Relaxed structures: amorphous SiO2/HfO2 with an oxide layer of 75% Al and 25% Be

Each slab has the added oxide between SiO2 below and HfO2 above. Learned potentials melted, quenched and relaxed it. DFT then relaxed only its middle, for up to 12 steps.

A slab (Al6Be2Hf24O107Si24), relaxed in r2SCAN:
163
Lattice="10.5 0 0 0 10.5 0 0 0 28" pbc="T T F"
O 0.8 4.905 5.172
O 2.121 7.28 5.156
O 0.813 2.128 5.517
O 10.127 7.461 5.527
O 3.674 9.359 5.461
O 4.831 1.484 5.565
O 3.021 3.514 5.633
Si 0.868 6.426 5.739
O 6.137 9.443 5.796
Si 1.425 3.586 5.92
O 0.05 10.174 5.93
Si 4.831 10.38 6.04
Si 3.241 7.932 6.128
Si 4.372 2.923 6.321
O 5.405 4.219 6.306
O 4.287 6.705 6.312
O 6.742 6.724 6.548
Si 9.913 8.779 6.48
Si 0.687 0.964 6.667
O 8.355 8.876 6.71
Si 6.857 8.357 6.792
Si 5.452 5.758 6.919
O 2.126 0.716 7.41
O 1.055 6.288 7.358
O 1.073 3.748 7.496
O 2.691 8.242 7.645
O 4.603 10.493 7.632
O 10.264 1.556 7.891
O 4.023 2.496 7.864
O 0.096 8.623 7.943
Si 1.317 7.613 8.248
Si 3.498 0.993 8.262
O 6.269 8.581 8.278
O 5.309 5.519 8.526
Si 0.381 2.865 8.65
O 9.638 3.471 9.547
O 1.458 2.404 9.726
O 1.292 7.213 9.783
Si 6.755 8.695 9.795
O 3.469 0.881 9.863
Si 5.19 6.046 10.045
O 8.337 8.474 10.137
O 3.629 6.244 10.227
O 6.458 10.211 10.334
O 5.949 7.444 10.495
Si 2.397 1.679 10.814
O 7.774 2.087 11.013
Si 9.012 3.225 11.045
Si 2.313 6.794 10.963
O 5.705 4.898 11.088
Si 7.195 0.64 11.461
O 3.031 2.969 11.607
Si 8.965 8.781 11.624
O 8.507 4.641 11.663
O 1.716 5.453 11.722
O 0.023 8.745 11.75
O 1.77 0.579 11.781
O 2.66 8.077 11.837
O 10.16 2.636 12.038
O 8.394 10.238 12.095
Al 1.587 9.388 12.238
Si 2.595 4.289 12.445
O 8.139 7.632 12.552
O 6.078 0.684 12.671
Si 5.488 4.855 12.7
Al 8.227 5.823 12.85
O 3.926 5.053 12.986
O 6.418 6.116 13.271
Be 6.705 7.677 13.267
O 6.014 3.572 13.522
O 1.79 3.746 13.748
Hf 0.017 2.557 13.963
O 1.718 9.489 13.979
Si 6.026 10.479 14.116
O 6.128 8.797 14.187
O 8.686 3.151 14.294
O 8.922 5.837 14.451
O 9.703 8.794 14.524
O 4.596 0.022 14.892
Si 0.486 9.667 14.926
O 0.08 0.804 15.051
O 7.074 0.797 15.066
Hf 6.962 2.919 15.099
Al 9.464 7.304 15.31
O 0.325 3.751 15.628
Al 2.162 3.934 15.607
Be 9.78 4.953 15.614
O 2.858 2.324 15.757
O 3.217 5.352 15.753
Al 4.783 8.863 15.826
O 0.318 6.338 15.883
O 6.4 4.344 16.479
O 5.053 7.147 16.45
O 0.693 9.398 16.535
O 3.224 9.342 16.559
Hf 3.748 0.926 16.682
O 5.578 2.009 16.718
O 8.421 7.491 16.734
O 8.646 2.117 16.849
O 8.931 4.973 17.029
Si 3.834 6.141 16.995
O 5.709 9.713 17.116
O 8.732 10.059 17.148
Hf 10.325 0.785 17.208
Hf 7.055 6.12 17.334
Hf 7.123 0.754 17.383
O 1.969 4.174 17.576
Hf 0.8 5.942 17.721
O 1.919 0.812 17.78
O 2.627 7.007 17.788
O 4.553 5.284 18.201
Hf 1.969 9.072 18.202
Hf 5.534 3.444 18.307
Hf 8.854 3.518 18.466
Hf 8.863 8.616 18.528
O 3.89 2.272 18.579
O 0.152 7.603 18.571
O 10.456 2.224 18.656
O 6.837 7.638 18.686
O 7.123 2.296 18.798
Hf 1.927 2.67 18.782
Al 5.61 9.025 18.831
O 7.187 4.872 18.97
O 3.825 9.699 19.023
O 0.045 10.051 18.973
O 10.464 4.792 19.115
O 7.106 10.101 19.1
O 1.902 3.63 20.642
O 5.399 3.631 20.644
O 8.9 3.626 20.646
O 1.901 8.878 20.658
O 5.399 8.879 20.658
O 8.9 8.875 20.656
O 1.901 0.904 20.845
O 5.404 0.904 20.847
O 8.901 0.898 20.85
O 1.9 6.156 20.843
O 5.406 6.156 20.847
O 8.903 6.154 20.843
Hf 0.151 5.041 21.128
Hf 3.652 5.044 21.128
Hf 7.154 5.042 21.131
Hf 0.153 10.289 21.141
Hf 3.651 10.291 21.141
Hf 7.15 10.289 21.143
Hf 1.903 2.38 22.227
Hf 5.402 2.379 22.228
Hf 8.902 2.375 22.23
Hf 1.902 7.623 22.237
Hf 5.404 7.625 22.239
Hf 8.903 7.622 22.237
O 0.154 3.67 22.598
O 3.648 3.672 22.599
O 7.148 3.668 22.6
O 0.152 8.917 22.613
O 3.651 8.917 22.613
O 7.147 8.916 22.614
O 0.152 1.232 22.659
O 3.652 1.233 22.658
O 7.152 1.23 22.663
O 0.151 6.476 22.659
O 3.652 6.477 22.657
O 7.157 6.475 22.661

A slab (Al6Be2Hf24O107Si24), relaxed in r2SCAN:
163
Lattice="10.5 0 0 0 10.5 0 0 0 28" pbc="T T F"
O 8.537 1.519 5.113
O 7.627 9.33 5.149
O 7.318 6.586 5.215
O 9.685 7.836 5.345
O 8.149 4.062 5.388
O 0.241 3.421 5.456
O 1.026 5.926 5.619
Si 7.677 0.293 5.844
Si 9.214 2.897 5.772
O 5.529 4.662 5.76
Si 8.112 7.9 5.779
Si 7.079 5.138 5.95
O 2.837 4.144 6.007
Si 0.442 7.311 6.198
O 6.146 0.677 6.277
Si 1.261 4.443 6.257
O 1.574 8.473 6.464
Si 4.309 4.074 6.686
O 4.557 2.524 6.998
O 8.451 0.153 7.262
O 9.367 2.627 7.37
O 7.882 7.853 7.4
O 7.405 5.312 7.541
Si 5.653 1.527 7.597
O 10.353 6.924 7.649
O 3.285 7.091 7.761
Si 2.449 8.462 7.847
O 0.984 4.418 7.877
Si 8.473 1.536 8.13
O 4.376 4.827 8.12
O 7.002 2.208 8.2
O 3.362 9.729 8.195
Si 7.291 6.694 8.389
O 5.745 7.101 8.538
Si 4.351 6.326 8.696
O 5.277 0.621 8.853
O 1.394 8.502 9.082
Si 0.278 7.349 9.181
Si 0.66 4.546 9.456
Si 4.029 10.394 9.499
O 9.047 1.35 9.613
O 7.797 6.164 9.8
O 9.617 4.248 9.878
O 0.972 6.077 9.863
O 3.107 1.024 10.229
O 3.889 6.372 10.22
O 9.609 7.798 10.163
O 1.676 3.741 10.431
Si 8.24 4.776 10.543
O 7.075 3.712 10.673
O 4.496 9.407 10.706
Si 8.632 0.976 11.136
O 9.066 9.944 11.269
O 7.098 1.115 11.532
Si 9.038 8.397 11.537
Si 3.495 1.508 11.716
Si 4.069 6.283 11.807
O 4.809 2.32 11.948
Al 6.508 2.681 11.95
Si 1.96 3.988 12.02
O 7.553 7.851 11.955
O 8.351 5.37 12.081
O 9.469 1.809 12.249
O 5.636 6.056 12.179
O 3.229 4.989 12.287
Si 4.266 9.209 12.312
O 2.325 2.384 12.452
Si 7.172 6.4 12.546
O 3.597 7.721 12.461
O 3.279 0.093 12.674
O 0.767 4.458 12.917
O 9.935 8.12 12.867
O 5.477 9.366 13.297
O 7.01 3.277 13.641
Al 9.608 1.268 13.87
O 8.217 9.935 14.025
Be 0.151 3.826 14.114
O 0.188 10.329 14.114
O 7.282 6.125 14.167
Si 9.613 9.063 14.152
Hf 2.042 1.032 14.289
Be 7.987 4.61 14.418
O 0.482 2.308 14.472
Al 6.527 9.708 14.631
O 9.547 4.55 14.915
O 3.287 2.206 15.221
O 8.608 1.616 15.298
O 5.808 0.703 15.48
Hf 6.776 2.512 15.475
O 9.587 8.217 15.484
Al 6.791 6.7 15.761
O 6.525 8.397 15.773
O 2.652 10.329 15.768
O 7.434 4.349 15.944
Hf 3.971 0.991 16.637
Hf 9.278 4.768 16.93
O 5.616 6.034 16.945
O 5.098 3.157 17.029
O 8.12 6.562 16.981
Hf 9.369 1.149 17.145
O 0.113 10.004 17.131
O 10.374 2.978 17.199
O 0.13 6.345 17.174
O 3.261 6.464 17.443
Hf 9.28 8.277 17.445
O 4.676 9.624 17.429
O 7.655 2.145 17.502
Al 4.239 4.895 17.539
O 8.091 10.098 17.555
Al 3.98 8.042 17.833
O 2.504 1.23 18.224
O 2.633 4.278 18.167
O 7.833 4.557 18.632
Hf 1.48 6.368 18.568
Hf 6.394 9.699 18.562
Hf 1.372 10.039 18.643
Hf 1.265 2.953 18.659
Hf 6.372 3.014 18.66
Hf 6.791 6.298 18.659
O 2.477 8.39 18.66
O 7.729 8.085 18.892
O 5.58 1.108 19.05
O 10.472 1.167 19.12
O 5.207 4.753 19.114
O 5.244 7.912 19.096
O 0.047 8.161 19.092
O 0.212 4.683 19.164
O 6.476 2.884 20.747
O 6.474 6.388 20.749
O 6.473 9.894 20.745
O 1.228 2.879 20.768
O 1.227 6.383 20.77
O 1.228 9.886 20.769
O 3.944 6.387 20.947
O 3.944 9.887 20.949
O 3.947 2.886 20.951
O 9.201 2.88 20.955
O 9.201 6.384 20.958
O 9.201 9.883 20.953
Hf 5.064 1.137 21.23
Hf 10.319 1.132 21.25
Hf 5.062 4.637 21.23
Hf 5.061 8.139 21.228
Hf 10.316 4.632 21.252
Hf 10.317 8.135 21.252
Hf 2.483 2.883 22.349
Hf 7.724 2.882 22.336
Hf 2.483 6.385 22.35
Hf 7.724 6.385 22.337
Hf 7.724 9.886 22.334
Hf 2.483 9.885 22.35
O 1.188 1.136 22.727
O 6.432 1.141 22.706
O 1.186 4.634 22.727
O 6.431 4.639 22.704
O 1.187 8.136 22.727
O 6.431 8.144 22.699
O 3.632 1.134 22.767
O 8.874 1.131 22.768
O 3.63 4.636 22.765
O 8.87 4.632 22.768
O 3.631 8.135 22.766
O 8.871 8.135 22.77

A slab (Al6Be2Hf24O107Si24), relaxed in r2SCAN:
163
Lattice="10.5 0 0 0 10.5 0 0 0 28" pbc="T T F"
O 0.289 7.352 5.154
O 8.168 8.371 5.153
O 7.539 0.433 5.313
O 5.524 9.154 5.284
O 8.546 5.795 5.362
O 2.95 8.216 5.359
O 7.878 3.098 5.688
Si 9.219 7.242 5.687
Si 7.068 9.426 5.755
O 3.415 0.221 6.015
Si 4.06 9.236 6.014
O 9.895 1.526 6.082
O 10.325 4.081 6.059
Si 1.636 7.568 6.081
Si 8.265 1.59 6.19
O 1.94 2.366 6.208
Si 8.732 4.411 6.181
Si 0.412 2.685 6.624
O 2.099 6.208 6.854
Si 2.875 1.327 7.059
O 9.375 7.399 7.305
O 1.203 8.597 7.271
O 7.112 9.356 7.386
O 4.313 8.902 7.565
O 4.19 2.051 7.705
O 8.316 4.594 7.725
O 7.849 1.303 7.769
O 9.588 9.929 8.018
O 6.41 6.764 8.088
Si 10.303 8.498 8.068
O 1.874 0.763 8.249
O 0.317 2.795 8.253
O 5.764 4.244 8.254
O 3.12 4.274 8.279
Si 2.657 5.803 8.328
Si 8.041 10.284 8.354
Si 7.004 5.256 8.485
Si 5.102 7.743 8.476
Si 4.426 3.384 8.607
O 3.954 6.67 8.784
Si 0.993 1.729 9.272
O 1.527 5.94 9.463
O 0.09 8.118 9.603
O 5.396 8.55 9.842
O 7.573 10.234 9.863
O 10.268 0.9 9.97
O 7.475 5.214 10.027
O 4.468 2.925 10.175
O 1.805 2.357 10.543
Si 0.748 6.91 10.495
O 8.133 7.898 11.059
Si 7.817 9.409 11.223
O 10.136 6.159 11.333
Si 5.103 8.531 11.419
Si 10.339 0.435 11.502
Si 7.514 4.541 11.488
O 1.828 7.601 11.508
Si 5.061 2.85 11.659
O 8.507 3.342 11.718
Be 8.8 6.714 11.662
O 1.26 10.186 11.668
O 3.762 9.347 11.834
O 6.007 4.116 11.881
O 5.77 1.486 12.049
O 8.997 10.193 12.026
O 5.195 7.089 12.053
O 6.361 9.495 12.054
Si 2.21 8.98 12.223
O 10.449 1.745 12.457
Hf 1.878 2.637 12.528
O 7.773 5.819 12.501
Be 9.342 2.778 12.793
O 3.958 3.087 12.938
O 1.204 4.322 12.961
Al 6.327 6.579 13.255
Hf 5.939 0.384 13.703
O 2.002 9.069 13.811
Al 0.113 4.706 14.249
O 5.603 5.267 14.22
O 9.545 3.248 14.263
O 6.551 7.908 14.35
O 1.649 1.706 14.438
Al 5.014 3.599 14.456
O 9.815 6.22 14.455
O 4.256 0.074 14.65
O 7.535 0.236 14.849
O 6.002 2.216 14.812
O 3.269 6.673 15.088
Hf 2.346 10.445 15.183
Al 4.744 5.936 15.611
Hf 10.471 2.253 15.785
O 0.944 4.058 15.771
Si 9.883 6.995 15.848
O 0.805 7.789 15.916
Al 6.919 8.209 15.995
O 4.411 4.207 16.078
O 0.268 0.245 16.224
Si 2.353 7.354 16.211
O 8.714 8.088 16.252
Hf 7.024 1.263 16.504
O 2.98 8.817 16.538
O 5.82 6.85 16.69
O 8.619 2.526 16.78
O 6.268 9.692 16.876
O 2.908 0.73 17.05
O 9.961 5.817 17
O 2.378 6.296 17.442
O 5.617 2.12 17.602
Al 4.593 3.542 17.742
Hf 1.422 4.612 17.68
Hf 4.393 9.772 17.661
Hf 9.918 9.795 17.812
O 0.365 2.598 17.984
O 2.879 3.251 18.228
O 8.394 0.571 18.315
O 10.238 8.07 18.606
Hf 2.281 1.364 18.806
Hf 9.029 2.605 18.836
Hf 9.292 6.376 18.831
Hf 5.652 6.702 18.778
O 7.527 7.215 18.832
O 4.47 8.216 18.805
O 4.823 4.897 18.855
O 0.697 0.097 19.133
O 8.118 4.354 19.078
O 3.926 0.262 19.299
O 0.401 4.999 19.306
O 2.39 1.137 20.914
O 5.887 1.133 20.912
O 9.39 1.131 20.912
O 2.383 6.385 20.908
O 5.89 6.382 20.91
O 9.392 6.382 20.91
O 2.388 3.858 21.103
O 5.89 3.857 21.104
O 9.389 3.854 21.099
O 2.39 9.11 21.105
O 5.889 9.107 21.102
O 9.39 9.106 21.101
Hf 0.638 4.976 21.392
Hf 4.139 4.974 21.392
Hf 7.641 4.973 21.392
Hf 0.64 10.227 21.395
Hf 4.14 10.227 21.396
Hf 7.64 10.224 21.395
Hf 2.389 2.391 22.497
Hf 5.889 2.389 22.495
Hf 9.389 2.39 22.494
Hf 2.388 7.639 22.492
Hf 5.889 7.639 22.492
Hf 9.389 7.638 22.493
O 0.639 1.099 22.868
O 4.14 1.099 22.869
O 7.639 1.098 22.864
O 0.637 3.541 22.921
O 4.138 3.541 22.922
O 7.641 3.54 22.922
O 0.639 6.348 22.866
O 4.135 6.349 22.859
O 7.641 6.348 22.862
O 0.638 8.79 22.922
O 4.14 8.789 22.922
O 7.638 8.789 22.921

A slab (Al6Be2Hf24O107Si24), relaxed in r2SCAN:
163
Lattice="10.5 0 0 0 10.5 0 0 0 28" pbc="T T F"
O 8.62 4.161 5.091
O 0.747 5.16 5.249
O 5.714 4.137 5.284
O 2.702 7.331 5.377
O 5.277 7.773 5.563
O 3.892 2.138 5.711
O 7.341 6.293 5.7
Si 7.195 4.681 5.762
Si 10.064 4.243 5.911
O 3.81 9.864 5.888
O 3.202 4.806 6
Si 2.022 5.938 5.966
Si 4.367 3.67 6.134
Si 3.845 8.242 6.131
O 0.061 2.708 6.26
O 7.486 8.92 6.349
Si 6.628 7.547 6.417
O 9.301 0.423 6.529
Si 3.911 0.792 6.669
Si 8.727 9.537 7.181
O 7.202 4.192 7.299
O 1.394 6.51 7.349
O 9.757 8.275 7.263
Si 9.943 1.676 7.384
O 9.688 4.899 7.362
O 2.667 0.768 7.68
O 5.21 1.019 7.665
O 4.679 3.568 7.723
O 3.847 7.892 7.735
O 6.277 7.185 7.984
Si 0.535 7.675 8.069
Si 8.517 4.153 8.219
O 8.979 2.593 8.336
O 1.433 8.998 8.313
O 0.371 0.977 8.516
O 8.257 10.079 8.631
Si 1.675 0.043 8.717
Si 5.148 2.332 8.652
Si 4.896 7.31 8.842
O 10.442 7.137 9.448
O 6.492 2.518 9.478
O 4.476 5.879 9.519
O 3.95 2.176 9.736
O 8.303 4.332 9.81
O 5.006 8.24 10.199
Si 8.586 10.496 10.165
O 1.988 10.451 10.319
Si 7.727 2.893 10.47
O 9.994 9.845 10.528
O 8.648 1.556 10.558
Si 5.025 5.455 10.984
O 6.555 5.934 11.103
Si 10.454 7.109 11.054
O 7.494 9.824 11.146
Si 3.615 2.779 11.197
O 2.236 3.637 11.172
O 4.715 3.995 11.449
O 0.489 5.638 11.363
Si 0.863 9.872 11.384
O 8.894 7.264 11.557
O 0.965 8.243 11.679
Si 4.872 8.114 11.814
O 7.286 3.215 11.943
Si 1.154 4.397 12.124
O 4.29 6.535 12.146
Si 7.585 6.587 12.182
O 3.729 1.654 12.296
O 6.476 7.99 12.519
O 3.953 9.169 12.507
O 0.082 3.317 12.566
O 0.776 0.307 12.678
Si 7.199 9.629 12.718
O 6.044 0.098 13.155
Al 4.318 0.289 13.173
O 7.938 5.559 13.34
O 1.887 5.103 13.421
Al 7.772 3.78 13.46
Al 3.426 5.95 13.742
O 8.386 9.449 13.75
Hf 0.233 1.804 13.89
O 8.908 2.723 14.355
O 3.966 4.455 14.405
O 1.936 2.529 14.625
O 3.928 0.61 14.846
O 6.585 3.563 14.756
Be 2.315 4.082 14.801
O 3.305 7.024 15.087
Be 3.17 1.867 15.288
O 10.226 6.638 15.282
Al 8.585 10.159 15.35
O 10.152 0.549 15.423
O 7.336 0.873 15.542
Al 5.106 3.96 15.612
O 6.803 6.788 15.585
Al 7.776 2.631 15.815
Hf 8.548 6.038 16.128
Hf 1.47 6.83 16.117
O 1.781 4.682 16.152
O 4.16 2.59 16.268
Hf 5.443 0.809 16.351
O 5.275 9.358 16.645
O 8.613 4.066 16.65
Hf 5.2 6.983 16.778
O 1.242 8.793 16.883
O 8.773 9.373 16.877
O 5.106 4.971 17.034
O 6.58 2.557 17.182
Hf 0.049 0.358 17.475
O 1.232 1.991 17.583
O 8.813 6.697 17.892
O 9.047 1.514 17.996
O 3.664 7.638 17.996
Hf 1.48 3.943 18.065
O 1.331 6.323 18.051
O 4.869 1.016 18.258
O 6.319 7.59 18.277
Hf 5.034 3.139 18.53
Hf 8.469 3.284 18.606
Hf 8.26 8.464 18.593
Hf 1.786 8.207 18.712
Hf 4.953 9.298 18.669
O 3.248 4.044 18.975
O 10.206 4.19 19.037
O 10.314 9.475 19.058
O 6.691 4.114 19.182
O 3.045 9.735 19.212
O 6.847 9.828 19.204
O 1.467 3.107 20.774
O 4.966 3.112 20.771
O 8.474 3.107 20.773
O 1.47 8.356 20.781
O 4.969 8.361 20.779
O 8.478 8.355 20.782
O 1.466 0.384 20.977
O 4.968 0.386 20.971
O 8.47 0.382 20.975
O 1.469 5.635 20.974
O 4.97 5.639 20.966
O 8.471 5.635 20.971
Hf 3.22 4.524 21.255
Hf 6.719 4.525 21.254
Hf 10.22 4.522 21.259
Hf 3.216 9.773 21.264
Hf 6.718 9.773 21.263
Hf 10.22 9.77 21.268
Hf 1.467 1.861 22.361
Hf 4.967 1.862 22.355
Hf 8.468 1.859 22.36
Hf 1.47 7.107 22.366
Hf 4.971 7.108 22.361
Hf 8.473 7.106 22.365
O 3.216 3.157 22.73
O 6.716 3.156 22.725
O 10.217 3.155 22.735
O 3.218 8.404 22.738
O 6.721 8.404 22.735
O 10.223 8.402 22.744
O 3.218 0.716 22.786
O 6.716 0.716 22.784
O 10.216 0.714 22.79
O 3.223 5.962 22.783
O 6.72 5.962 22.782
O 10.219 5.96 22.787

A slab (Al6Be2Hf24O107Si24), relaxed in r2SCAN:
163
Lattice="10.5 0 0 0 10.5 0 0 0 28" pbc="T T F"
O 6.755 5.609 5.244
O 3.919 6.022 5.234
O 9.316 6.219 5.252
O 10.026 8.776 5.251
O 8.464 3.611 5.419
O 1.366 6.71 5.417
O 8.96 0.891 5.633
Si 8.218 5.173 5.818
Si 10.4 7.28 5.819
O 2.693 2.35 5.931
Si 5.292 5.45 5.918
O 5.055 3.831 5.985
O 0.951 0.298 6.098
Si 9.948 10.167 6.101
Si 8.991 2.382 6.338
Si 2.692 6.386 6.269
O 4.995 1.237 6.626
Si 4.161 2.634 6.603
O 0.071 2.704 6.61
Si 1.38 1.749 6.697
O 3.12 7.67 7.163
O 5.299 9.043 7.237
O 5.401 6.365 7.285
O 2.547 5.173 7.362
O 8.339 5.241 7.437
O 10.437 7.407 7.449
O 9.418 9.768 7.599
O 8.08 2.36 7.691
Si 5.199 0.071 7.752
Si 4.609 7.704 7.82
O 3.86 3.095 8.125
O 1.715 1.569 8.26
Si 9.597 8.398 8.449
O 6.625 0.3 8.459
O 3.906 0.121 8.73
Si 3.162 4.442 8.689
O 8.208 7.57 8.718
Si 7.521 1.498 8.866
Si 8.342 5.941 8.877
Si 2.787 1.061 9.433
O 4.616 7.801 9.418
O 4.414 5.038 9.51
O 7.05 5.252 9.564
O 1.943 4.306 9.711
O 9.644 5.478 9.7
O 9.942 8.931 9.908
O 7.559 1.907 10.34
O 1.804 0.232 10.397
O 3.594 2.05 10.43
Si 5.717 5.162 10.44
Si 4.447 7.591 11.071
O 0.796 2.595 11.246
O 5.97 3.721 11.302
Si 1.642 3.973 11.274
Si 9.503 5.221 11.313
O 2.986 6.99 11.339
O 5.52 6.379 11.425
O 8.805 3.767 11.531
Si 1.056 1.026 11.609
Si 9.871 9.167 11.568
Si 7.452 2.95 11.651
O 10.148 0.285 11.769
O 0.61 5.207 11.809
O 8.583 6.289 11.946
O 4.868 8.866 11.891
O 0.621 8.32 12.026
Hf 4.297 2.506 12.282
O 2.89 3.97 12.265
Al 1.64 7.042 12.378
O 8.55 8.83 12.395
O 2.145 1.104 12.836
O 7.129 2.129 12.941
O 4.691 0.752 12.996
Be 5.091 9.746 13.081
Al 8.302 7.336 13.315
O 1.628 6.879 14.066
O 4.692 3.038 14.218
Si 2.194 0.319 14.308
O 6.829 7.088 14.258
O 9.501 2.066 14.425
O 3.047 9.46 14.443
Al 7.874 2.635 14.51
O 7.732 4.322 14.519
O 5.793 9.726 14.524
O 0.66 10.425 14.496
O 9.342 6.604 14.57
O 3.963 6.393 14.809
Hf 5.078 1.083 15.121
Si 9.972 0.757 15.207
Hf 3.917 4.545 15.333
Hf 0.574 5.717 15.313
O 2.873 1.376 15.357
O 1.852 4.109 15.401
Al 6.152 8.23 15.416
O 8.767 10.252 15.465
Hf 3.006 7.839 15.714
O 6.863 1.874 15.781
Hf 7.753 5.748 15.818
O 5.717 5.028 16.23
O 9.645 4.912 16.508
O 0.245 1.308 16.587
O 7.454 7.894 16.561
O 4.823 8.155 16.563
O 1.631 6.649 16.658
Al 8.656 9.107 16.779
O 10.176 8.343 16.889
O 4.971 0.882 17.061
Hf 2.034 2.521 17.123
O 3.661 3.878 17.268
Hf 6.813 1.363 17.833
O 7.536 5.131 17.943
O 2.827 8.397 17.895
O 8.249 10.396 18.012
O 2.782 1.203 18.191
O 8.47 2.528 18.162
Hf 5.469 4.697 18.17
Hf 0.899 7.923 18.288
Hf 9.356 4.471 18.419
Be 4.148 0.546 18.515
Hf 9.927 1.035 18.457
Al 4.537 8.199 18.462
O 0.49 2.911 18.667
O 5.837 2.798 18.845
O 5.222 6.544 18.825
O 0.152 6.136 18.892
O 5.213 9.833 18.885
O 0.416 9.857 18.921
O 4.249 1.066 20.512
O 9.499 1.071 20.509
O 4.253 4.567 20.512
O 9.502 4.572 20.511
O 4.255 8.072 20.515
O 9.506 8.064 20.512
O 1.524 1.066 20.705
O 6.773 1.067 20.708
O 1.528 4.567 20.707
O 6.777 4.568 20.706
O 1.532 8.066 20.706
O 6.78 8.065 20.708
Hf 0.41 2.817 20.993
Hf 5.659 2.817 20.995
Hf 0.412 6.317 20.996
Hf 5.663 6.316 20.996
Hf 0.412 9.815 20.992
Hf 5.66 9.815 20.997
Hf 2.995 1.065 22.094
Hf 8.244 1.067 22.093
Hf 2.995 4.564 22.096
Hf 8.247 4.567 22.095
Hf 2.998 8.065 22.097
Hf 8.249 8.065 22.096
O 1.846 2.814 22.522
O 4.286 2.816 22.464
O 7.096 2.818 22.523
O 9.537 2.819 22.462
O 1.849 6.316 22.525
O 4.29 6.314 22.465
O 7.1 6.316 22.525
O 9.54 6.316 22.468
O 1.848 9.814 22.521
O 4.29 9.817 22.47
O 7.098 9.815 22.522
O 9.539 9.819 22.46

A slab (Al6Be2Hf24O107Si24), relaxed in r2SCAN:
163
Lattice="10.5 0 0 0 10.5 0 0 0 28" pbc="T T F"
O 10.116 6.56 5.138
O 10.09 9.16 5.069
O 9.346 1.275 5.153
O 9.196 4.045 5.284
O 2.081 8.043 5.378
Si 0.441 7.893 5.65
O 7.469 5.895 5.819
Si 9.2 10.285 5.845
Si 9.087 5.543 5.93
O 7.614 9.796 5.941
O 4.703 9.292 5.969
O 5.853 1.203 6.135
Si 9.341 2.633 6.074
O 4.55 5.86 6.125
Si 3.198 8.731 6.45
Si 6.062 10.117 6.48
O 5.995 3.833 6.596
Si 6.083 5.442 6.592
O 0.166 2.857 6.976
O 2.293 9.936 7.045
Si 6.465 2.39 7.078
O 8.076 2.392 7.053
O 10.027 10.475 7.25
Si 3.392 6.002 7.327
O 0.282 7.858 7.292
O 1.754 5.787 7.393
O 9.614 5.577 7.506
O 3.493 7.612 7.603
Si 1.002 10.329 7.944
O 6.267 6.156 8.035
Si 0.398 6.431 8.102
O 6.15 9.936 8.097
O 3.85 4.76 8.296
O 1.461 1.271 8.526
Si 0.568 2.601 8.518
O 6.029 2.026 8.596
O 1.508 3.775 9.084
O 8.306 8.327 9.192
O 0.565 9.323 9.197
Si 5.992 0.544 9.3
Si 6.986 7.144 9.253
O 9.778 2.475 9.494
Si 2.996 4.184 9.543
O 0.397 6.347 9.689
O 5.742 7.903 9.966
Si 9.616 9.058 9.966
O 7.689 5.986 10.122
O 4.716 10.423 10.081
O 7.176 0.688 10.371
O 2.979 5.533 10.425
O 3.53 2.976 10.51
Si 4.757 8.94 10.796
O 9.639 10.487 10.804
Hf 8.603 1.886 10.948
O 3.258 8.45 11.005
O 9.923 8.072 11.227
Si 0.055 6.608 11.26
O 7.846 3.637 11.421
Si 7.958 5.232 11.524
O 1.449 1.74 11.738
Be 2.035 8.476 11.823
Si 2.755 2.649 11.933
O 9.537 5.557 11.908
Si 2.791 5.613 12.008
Al 0.334 0.473 12.103
O 1.527 6.758 12.078
O 5.44 9.14 12.248
O 2.304 4.148 12.506
O 6.891 5.876 12.567
O 1.263 9.558 12.641
O 4.147 6.083 12.72
O 9.409 1.387 12.871
O 3.705 1.907 13.05
O 5.433 3.761 13.045
Si 5.516 5.326 13.28
O 7.834 9.027 13.322
Si 6.279 9.563 13.528
O 6.445 0.691 13.674
Al 5.525 2.26 13.92
O 10.407 7.851 14.038
Si 9.044 8.607 14.317
Al 1.161 9.151 14.441
Al 3.043 1.648 14.711
O 2.534 10.479 14.719
Hf 8.512 1.376 14.825
O 5.595 5.761 14.825
O 5.584 8.858 14.845
O 9.736 10.007 14.953
O 6.944 2.736 15.058
O 4.58 2.158 15.436
O 1.877 2.655 15.437
Be 3.378 9.403 15.479
O 8.262 7.905 15.573
O 2.263 8.263 15.556
O 9.487 2.634 15.767
Hf 6.193 7.238 16.005
O 7.888 0.194 16.726
Hf 5.934 3.41 16.688
O 7.094 5.306 16.833
O 0.38 4.661 17.036
O 3.699 9.688 16.986
O 3.947 4.223 17.144
Hf 1.994 3.343 17.195
Hf 8.975 8.943 17.248
O 4.728 7.067 17.277
O 0.551 9.479 17.278
Al 9.437 3.444 17.364
Al 2.208 8.647 17.359
O 7.75 2.833 17.798
O 7.221 7.893 17.824
O 5.484 1.855 17.988
O 0.109 2.337 18.107
O 2.504 1.654 18.191
O 2.169 7.088 18.191
O 9.57 7.251 18.273
Hf 4.108 0.417 18.483
Hf 7.324 0.968 18.498
Hf 3.971 5.751 18.469
Hf 0.696 0.549 18.599
Hf 0.538 5.942 18.559
Hf 7.636 6.066 18.562
O 9.226 4.722 18.966
O 9.182 10.239 18.97
O 2.201 4.65 19.05
O 5.811 5.006 19.065
O 2.327 9.784 19.088
O 5.871 10.088 19.081
O 0.525 0.69 20.684
O 4.036 0.685 20.688
O 7.536 0.69 20.686
O 0.519 5.938 20.681
O 4.035 5.935 20.683
O 7.524 5.94 20.684
O 0.525 3.414 20.875
O 4.028 3.409 20.872
O 7.525 3.413 20.877
O 0.53 8.665 20.87
O 4.033 8.662 20.876
O 7.531 8.663 20.881
Hf 2.276 4.528 21.162
Hf 5.777 4.532 21.167
Hf 9.274 4.532 21.165
Hf 2.281 9.78 21.167
Hf 5.784 9.78 21.17
Hf 9.281 9.784 21.168
Hf 0.526 1.947 22.266
Hf 4.029 1.947 22.267
Hf 7.528 1.947 22.267
Hf 0.527 7.198 22.261
Hf 4.03 7.194 22.264
Hf 7.53 7.195 22.268
O 2.278 0.656 22.635
O 5.785 0.657 22.639
O 9.281 0.656 22.641
O 2.277 5.905 22.626
O 5.779 5.905 22.64
O 9.275 5.906 22.636
O 2.277 3.096 22.692
O 5.774 3.098 22.696
O 9.276 3.099 22.694
O 2.278 8.345 22.692
O 5.778 8.347 22.698
O 9.284 8.348 22.694
